Relaxed structures: P63/mmc Cr2AlC(0001) on Fm-3m Au(111)

13 cells of Cr2AlC(0001) on 12 of Au(111), with [2-750] along [1-21]; the film is strained by −1.1% and −1.1% in the plane and +0.5% along its normal. The learned potential PET-MAD placed the film on the substrate, for up to three pairs of terminations. DFT then relaxed up to 6 Å on each side of the interface, with the rest of the substrate held and the rest of the film rigid, and the same atoms of each slab alone.

The interface (26 Al, 60 Au, 26 C and 52 Cr atoms), relaxed in r2SCAN+rVV10:
164
Lattice="0 10.0714 0 -8.722 -5.0357 0 0 0 35.84" pbc="T T F"
Au -8.721 -3.36 6.626
Au -7.267 -0.842 6.626
Au -4.359 -0.842 6.626
Au -8.721 1.676 6.626
Au -5.813 1.676 6.626
Au -2.906 1.676 6.626
Au -7.267 4.194 6.626
Au -4.359 4.194 6.626
Au -1.452 4.194 6.626
Au -5.813 6.712 6.626
Au -2.906 6.712 6.626
Au -1.452 9.229 6.626
Au -7.268 -2.522 9.054
Au -5.814 -0.004 9.054
Au -2.907 -0.004 9.054
Au -7.268 2.514 9.054
Au -4.361 2.514 9.054
Au -1.453 2.514 9.054
Au -5.814 5.032 9.054
Au -2.907 5.032 9.054
Au 0 5.032 9.054
Au -4.361 7.549 9.054
Au -1.453 7.55 9.054
Au 0 10.067 9.054
Au -7.268 -4.196 11.425
Au -5.815 -1.679 11.425
Au -2.907 -1.679 11.425
Au -7.268 0.839 11.425
Au -4.361 0.839 11.425
Au -1.454 0.839 11.425
Au -5.815 3.357 11.425
Au -2.907 3.357 11.425
Au 0 3.357 11.425
Au -4.361 5.875 11.425
Au -1.454 5.875 11.425
Au 0 8.393 11.425
Au -2.849 1.676 13.746
Au -4.358 4.191 13.708
Au -2.922 6.762 13.747
Au -5.864 -3.362 13.776
Au -4.339 -0.85 13.849
Au -5.782 1.622 13.774
Au -8.711 1.699 13.829
Au -0.003 1.67 13.839
Au -7.287 4.151 13.752
Au -1.413 4.244 13.759
Au -1.443 9.234 13.812
Au -7.26 -0.839 13.872
Au -4.203 2.54 16.078
Au -5.871 4.869 16.085
Au -2.995 5.15 16.061
Au -2.733 0.186 16.243
Au -7.035 2.353 16.216
Au -1.425 2.805 16.204
Au -8.655 4.829 16.245
Au 0 5.245 16.249
Au -4.615 7.398 16.218
Au -1.696 7.635 16.246
Au -7.433 -2.563 16.252
Au -5.665 -0.128 16.259
Cr -8.139 -3.875 18.506
Cr -6.109 -1.921 18.477
Cr -1.445 -0.79 18.508
Cr -4.143 -0.002 18.51
Cr -6.842 0.777 18.482
Cr -2.146 1.901 18.52
Cr -4.829 2.71 18.541
Cr -7.482 3.512 18.515
Cr -0.102 3.828 18.48
Cr -2.78 4.615 18.537
Cr -5.438 5.445 18.531
Cr -0.773 6.56 18.509
Cr -3.422 7.346 18.522
C -7.691 -2.323 19.532
C -3.016 -1.172 19.541
C -5.712 -0.388 19.54
C -8.377 0.359 19.535
C -0.998 0.769 19.531
C -6.384 2.321 19.548
C -1.665 3.457 19.544
C -4.35 4.255 19.55
C -7.024 5.054 19.543
C -0.318 8.124 19.535
C -3.708 1.535 19.551
C -2.322 6.172 19.552
C -5.008 6.983 19.552
Cr -6.582 -3.479 20.627
Cr -4.573 -1.549 20.629
Cr -7.264 -0.786 20.622
Cr -2.566 0.367 20.636
Cr -5.267 1.15 20.63
Cr -7.94 1.929 20.626
Cr -0.547 2.302 20.623
Cr -3.241 3.074 20.639
Cr -5.926 3.879 20.637
Cr -8.606 4.647 20.631
Cr -1.212 5.01 20.628
Cr -3.892 5.803 20.642
Cr -1.881 7.741 20.639
Al -8.149 -3.88 22.726
Al -6.139 -1.938 22.728
Al -1.442 -0.78 22.724
Al -4.129 -0.003 22.728
Al -6.817 0.766 22.729
Al -2.11 1.927 22.725
Al -4.803 2.704 22.728
Al -7.487 3.477 22.725
Al -0.099 3.859 22.728
Al -2.783 4.638 22.728
Al -5.469 5.42 22.728
Al -0.773 6.572 22.727
Al -3.456 7.359 22.726
Cr -6.585 -3.491 24.811
Cr -4.572 -1.554 24.811
Cr -7.256 -0.78 24.811
Cr -2.559 0.382 24.811
Cr -5.243 1.157 24.811
Cr -7.927 1.932 24.811
Cr -0.547 2.319 24.811
Cr -3.23 3.094 24.811
Cr -5.914 3.869 24.811
Cr -8.598 4.643 24.811
Cr -1.218 5.031 24.811
Cr -3.901 5.805 24.811
Cr -1.889 7.742 24.811
C -7.704 -2.329 25.904
C -3.007 -1.167 25.904
C -5.691 -0.392 25.904
C -8.375 0.383 25.904
C -0.995 0.77 25.904
C -3.678 1.545 25.904
C -6.362 2.32 25.904
C -1.666 3.482 25.904
C -4.349 4.256 25.904
C -7.033 5.031 25.904
C -2.337 6.193 25.904
C -5.02 6.968 25.904
C -0.324 8.13 25.904
Cr -8.152 -3.879 26.973
Cr -6.139 -1.942 26.973
Cr -1.442 -0.78 26.973
Cr -4.126 -0.006 26.973
Cr -6.81 0.769 26.973
Cr -2.113 1.931 26.973
Cr -4.797 2.706 26.973
Cr -7.481 3.481 26.973
Cr -0.1 3.868 26.973
Cr -2.784 4.643 26.973
Cr -5.468 5.417 26.973
Cr -0.771 6.58 26.973
Cr -3.455 7.354 26.973
Al -6.588 -3.488 29.156
Al -4.575 -1.551 29.156
Al -7.259 -0.776 29.156
Al -2.562 0.386 29.156
Al -5.246 1.161 29.156
Al -7.93 1.935 29.156
Al -0.549 2.323 29.156
Al -3.233 3.097 29.156
Al -5.917 3.872 29.156
Al -8.601 4.647 29.156
Al -1.22 5.034 29.156
Al -3.904 5.809 29.156
Al -1.891 7.746 29.156

The strained slab of P63/mmc Cr2AlC(0001) alone (26 Al, 26 C and 52 Cr atoms), relaxed in r2SCAN+rVV10:
104
Lattice="0 10.0714 0 -8.722 -5.0357 0 0 0 24" pbc="T T F"
Cr -8.152 -3.88 6.71
Cr -6.14 -1.943 6.71
Cr -1.443 -0.781 6.71
Cr -4.127 -0.007 6.71
Cr -6.811 0.768 6.71
Cr -2.114 1.93 6.71
Cr -4.798 2.705 6.71
Cr -7.482 3.48 6.71
Cr -0.101 3.867 6.71
Cr -2.785 4.642 6.71
Cr -5.469 5.417 6.71
Cr -0.772 6.579 6.71
Cr -3.456 7.354 6.71
C -7.707 -2.331 7.73
C -3.01 -1.169 7.73
C -5.694 -0.394 7.73
C -8.377 0.381 7.73
C -0.997 0.768 7.73
C -3.681 1.543 7.73
C -6.365 2.318 7.73
C -1.668 3.48 7.73
C -4.352 4.255 7.73
C -7.036 5.029 7.73
C -2.339 6.191 7.73
C -5.023 6.966 7.73
C -0.326 8.128 7.73
Cr -6.59 -3.493 8.829
Cr -4.577 -1.556 8.829
Cr -7.261 -0.782 8.829
Cr -2.564 0.38 8.829
Cr -5.248 1.155 8.829
Cr -7.931 1.93 8.829
Cr -0.551 2.317 8.829
Cr -3.235 3.092 8.829
Cr -5.919 3.867 8.829
Cr -8.602 4.641 8.829
Cr -1.222 5.029 8.829
Cr -3.906 5.803 8.829
Cr -1.893 7.74 8.829
Al -8.153 -3.88 10.917
Al -6.141 -1.943 10.917
Al -1.444 -0.781 10.917
Al -4.128 -0.006 10.917
Al -6.812 0.769 10.917
Al -2.115 1.931 10.917
Al -4.799 2.705 10.917
Al -7.482 3.48 10.917
Al -0.102 3.868 10.917
Al -2.786 4.642 10.917
Al -5.47 5.417 10.917
Al -0.773 6.579 10.917
Al -3.457 7.354 10.917
Cr -6.585 -3.491 13.002
Cr -4.572 -1.554 13.002
Cr -7.256 -0.779 13.002
Cr -2.559 0.383 13.002
Cr -5.243 1.158 13.002
Cr -7.927 1.932 13.002
Cr -0.547 2.32 13.002
Cr -3.23 3.095 13.002
Cr -5.914 3.869 13.002
Cr -8.598 4.644 13.002
Cr -1.218 5.031 13.002
Cr -3.901 5.806 13.002
Cr -1.889 7.743 13.002
C -7.704 -2.328 14.094
C -3.008 -1.166 14.094
C -5.691 -0.391 14.094
C -8.375 0.383 14.094
C -0.995 0.771 14.094
C -3.679 1.546 14.094
C -6.362 2.32 14.094
C -1.666 3.482 14.094
C -4.349 4.257 14.094
C -7.033 5.032 14.094
C -2.337 6.194 14.094
C -5.02 6.969 14.094
C -0.324 8.131 14.094
Cr -8.152 -3.878 15.164
Cr -6.139 -1.942 15.164
Cr -1.442 -0.78 15.164
Cr -4.126 -0.005 15.164
Cr -6.81 0.77 15.164
Cr -2.113 1.932 15.164
Cr -4.797 2.707 15.164
Cr -7.481 3.481 15.164
Cr -0.101 3.869 15.164
Cr -2.784 4.643 15.164
Cr -5.468 5.418 15.164
Cr -0.771 6.58 15.164
Cr -3.455 7.355 15.164
Al -6.588 -3.487 17.347
Al -4.575 -1.55 17.347
Al -7.259 -0.776 17.347
Al -2.562 0.387 17.347
Al -5.246 1.161 17.347
Al -7.93 1.936 17.347
Al -0.55 2.323 17.347
Al -3.233 3.098 17.347
Al -5.917 3.873 17.347
Al -8.601 4.647 17.347
Al -1.22 5.035 17.347
Al -3.904 5.809 17.347
Al -1.891 7.746 17.347

The interface (26 Al, 60 Au, 26 C and 52 Cr atoms), relaxed in r2SCAN+rVV10:
164
Lattice="0 10.0714 0 -8.722 -5.0357 0 0 0 35.84" pbc="T T F"
Au -8.721 -3.36 6.727
Au -7.267 -0.842 6.727
Au -4.359 -0.842 6.727
Au -8.721 1.676 6.727
Au -5.813 1.676 6.727
Au -2.906 1.676 6.727
Au -7.267 4.194 6.727
Au -4.359 4.194 6.727
Au -1.452 4.194 6.727
Au -5.813 6.712 6.727
Au -2.906 6.712 6.727
Au -1.452 9.229 6.727
Au -7.268 -2.522 9.155
Au -5.814 -0.004 9.155
Au -2.907 -0.004 9.155
Au -7.268 2.514 9.155
Au -4.361 2.514 9.155
Au -1.453 2.514 9.155
Au -5.814 5.032 9.155
Au -2.907 5.032 9.155
Au 0 5.032 9.155
Au -4.361 7.549 9.155
Au -1.453 7.55 9.155
Au 0 10.067 9.155
Au -7.268 -4.196 11.526
Au -5.815 -1.679 11.526
Au -2.907 -1.679 11.526
Au -7.268 0.839 11.526
Au -4.361 0.839 11.526
Au -1.454 0.839 11.526
Au -5.815 3.357 11.526
Au -2.907 3.357 11.526
Au 0 3.357 11.526
Au -4.361 5.875 11.526
Au -1.454 5.875 11.526
Au 0 8.393 11.526
Au -4.361 -0.843 13.812
Au -5.846 -3.365 13.857
Au -7.285 -0.8 13.879
Au -8.721 1.681 13.945
Au -5.788 1.712 13.86
Au -2.842 1.676 13.872
Au -7.262 4.19 13.926
Au -4.366 4.181 13.938
Au -2.923 6.652 13.866
Au -1.429 9.187 13.852
Au -8.689 -3.373 13.962
Au -1.441 4.179 13.978
Au -4.535 -2.473 16.202
Au -2.86 -0.149 16.203
Au -5.699 0.152 16.228
Au -4.096 2.403 16.34
Au -7.292 -2.174 16.373
Au -1.278 2.414 16.416
Au -7.028 2.584 16.373
Au -3.104 4.923 16.407
Au -0.057 5.217 16.412
Au -6.03 5.256 16.377
Au -1.738 7.359 16.353
Au -0.102 9.778 16.37
Al -6.576 -3.272 18.541
Al -8.637 -1.33 18.524
Al -0.611 1.047 18.537
Al -7.964 1.448 18.532
Al -5.372 2.189 18.525
Al -2.675 3.012 18.519
Al -7.301 4.155 18.489
Al -4.623 4.928 18.535
Al -1.883 5.747 18.526
Al -1.242 8.493 18.548
Al -5.966 -0.565 18.594
Al -3.337 0.303 18.602
Al -3.899 7.654 18.605
Cr -7.755 -4.371 20.561
Cr -7.081 -1.667 20.586
Cr -4.398 -0.888 20.596
Cr -1.722 -0.106 20.582
Cr -6.412 1.043 20.577
Cr -3.733 1.827 20.582
Cr -1.049 2.601 20.577
Cr -8.425 2.987 20.562
Cr -5.738 3.762 20.56
Cr -3.051 4.54 20.576
Cr -0.37 5.308 20.577
Cr -5.06 6.476 20.582
Cr -2.379 7.251 20.586
C -6.859 2.601 21.645
C -6.187 5.31 21.645
C -0.148 9.573 21.648
C -8.204 -2.828 21.654
C -5.517 -2.052 21.669
C -2.829 -1.273 21.669
C -7.53 -0.116 21.66
C -4.848 0.666 21.666
C -2.166 1.443 21.66
C -4.175 3.38 21.652
C -1.49 4.15 21.656
C -3.497 6.086 21.661
C -0.813 6.86 21.655
Cr -6.636 -3.217 22.735
Cr -8.648 -1.277 22.738
Cr -5.965 -0.5 22.743
Cr -3.279 0.28 22.743
Cr -0.596 1.05 22.733
Cr -7.972 1.438 22.733
Cr -5.295 2.218 22.733
Cr -2.61 2.992 22.737
Cr -7.304 4.15 22.725
Cr -4.621 4.925 22.733
Cr -1.932 5.699 22.739
Cr -3.947 7.634 22.744
Cr -1.26 8.412 22.736
Al -7.752 -4.37 24.821
Al -7.081 -1.658 24.821
Al -4.397 -0.884 24.821
Al -1.714 -0.109 24.821
Al -6.41 1.053 24.821
Al -3.726 1.828 24.821
Al -1.043 2.603 24.821
Al -8.423 2.99 24.821
Al -5.739 3.765 24.821
Al -3.055 4.539 24.821
Al -0.372 5.314 24.821
Al -5.068 6.476 24.821
Al -2.385 7.251 24.821
Cr -6.636 -3.21 26.925
Cr -8.649 -1.273 26.925
Cr -5.965 -0.498 26.925
Cr -3.281 0.276 26.925
Cr -0.598 1.051 26.925
Cr -7.978 1.438 26.925
Cr -5.294 2.213 26.925
Cr -2.611 2.988 26.925
Cr -7.307 4.15 26.925
Cr -4.623 4.925 26.925
Cr -1.94 5.699 26.925
Cr -3.952 7.636 26.925
Cr -1.269 8.411 26.925
C -8.201 -2.821 28.032
C -5.517 -2.046 28.032
C -2.833 -1.272 28.032
C -7.53 -0.11 28.032
C -4.846 0.665 28.032
C -2.162 1.44 28.032
C -6.859 2.602 28.032
C -4.175 3.377 28.032
C -1.492 4.151 28.032
C -6.188 5.313 28.032
C -3.504 6.088 28.032
C -0.821 6.863 28.032
C -0.15 9.574 28.032
Cr -7.753 -4.372 29.065
Cr -7.083 -1.66 29.065
Cr -4.399 -0.886 29.065
Cr -1.715 -0.111 29.065
Cr -6.412 1.051 29.065
Cr -3.728 1.826 29.065
Cr -1.044 2.6 29.065
Cr -8.424 2.988 29.065
Cr -5.741 3.763 29.065
Cr -3.057 4.537 29.065
Cr -0.373 5.312 29.065
Cr -5.07 6.474 29.065
Cr -2.386 7.249 29.065

The strained slab of P63/mmc Cr2AlC(0001) alone (26 Al, 26 C and 52 Cr atoms), relaxed in r2SCAN+rVV10:
104
Lattice="0 10.0714 0 -8.722 -5.0357 0 0 0 24" pbc="T T F"
Al -6.64 -3.222 6.766
Al -8.652 -1.286 6.766
Al -5.969 -0.511 6.766
Al -3.285 0.264 6.766
Al -0.601 1.038 6.766
Al -7.981 1.426 6.766
Al -5.298 2.201 6.766
Al -2.614 2.975 6.766
Al -7.311 4.137 6.766
Al -4.627 4.912 6.766
Al -1.943 5.687 6.766
Al -3.956 7.624 6.766
Al -1.272 8.398 6.766
Cr -7.756 -4.383 8.855
Cr -7.085 -1.672 8.855
Cr -4.401 -0.897 8.855
Cr -1.717 -0.122 8.855
Cr -6.414 1.04 8.855
Cr -3.73 1.815 8.855
Cr -1.046 2.59 8.855
Cr -8.427 2.977 8.855
Cr -5.743 3.752 8.855
Cr -3.059 4.526 8.855
Cr -0.376 5.301 8.855
Cr -5.072 6.463 8.855
Cr -2.388 7.238 8.855
C -8.203 -2.833 9.938
C -5.519 -2.058 9.938
C -2.835 -1.284 9.938
C -7.532 -0.122 9.938
C -4.848 0.653 9.938
C -2.164 1.428 9.938
C -6.861 2.59 9.938
C -4.177 3.365 9.938
C -1.494 4.139 9.938
C -6.19 5.301 9.938
C -3.506 6.076 9.938
C -0.822 6.851 9.938
C -0.152 9.562 9.938
Cr -6.637 -3.221 11.017
Cr -8.65 -1.284 11.017
Cr -5.966 -0.509 11.017
Cr -3.283 0.265 11.017
Cr -0.599 1.04 11.017
Cr -7.979 1.427 11.017
Cr -5.295 2.202 11.017
Cr -2.611 2.977 11.017
Cr -7.308 4.139 11.017
Cr -4.624 4.914 11.017
Cr -1.941 5.688 11.017
Cr -3.953 7.625 11.017
Cr -1.27 8.4 11.017
Al -7.755 -4.38 13.105
Al -7.084 -1.668 13.105
Al -4.401 -0.894 13.105
Al -1.717 -0.119 13.105
Al -6.413 1.043 13.105
Al -3.729 1.818 13.105
Al -1.046 2.593 13.105
Al -8.426 2.98 13.105
Al -5.742 3.755 13.105
Al -3.059 4.529 13.105
Al -0.375 5.304 13.105
Al -5.071 6.466 13.105
Al -2.388 7.241 13.105
Cr -6.639 -3.22 15.209
Cr -8.652 -1.283 15.209
Cr -5.968 -0.508 15.209
Cr -3.285 0.266 15.209
Cr -0.601 1.041 15.209
Cr -7.981 1.429 15.209
Cr -5.297 2.203 15.209
Cr -2.614 2.978 15.209
Cr -7.31 4.14 15.209
Cr -4.627 4.915 15.209
Cr -1.943 5.689 15.209
Cr -3.955 7.626 15.209
Cr -1.272 8.401 15.209
C -8.204 -2.831 16.317
C -5.52 -2.056 16.317
C -2.837 -1.282 16.317
C -7.533 -0.12 16.317
C -4.849 0.655 16.317
C -2.166 1.43 16.317
C -6.862 2.592 16.317
C -4.178 3.367 16.317
C -1.495 4.141 16.317
C -6.191 5.303 16.317
C -3.507 6.078 16.317
C -0.824 6.853 16.317
C -0.153 9.564 16.317
Cr -7.757 -4.382 17.349
Cr -7.086 -1.67 17.349
Cr -4.402 -0.896 17.349
Cr -1.718 -0.121 17.349
Cr -6.415 1.041 17.349
Cr -3.731 1.816 17.349
Cr -1.047 2.591 17.349
Cr -8.428 2.978 17.349
Cr -5.744 3.753 17.349
Cr -3.06 4.527 17.349
Cr -0.376 5.302 17.349
Cr -5.073 6.464 17.349
Cr -2.389 7.239 17.349
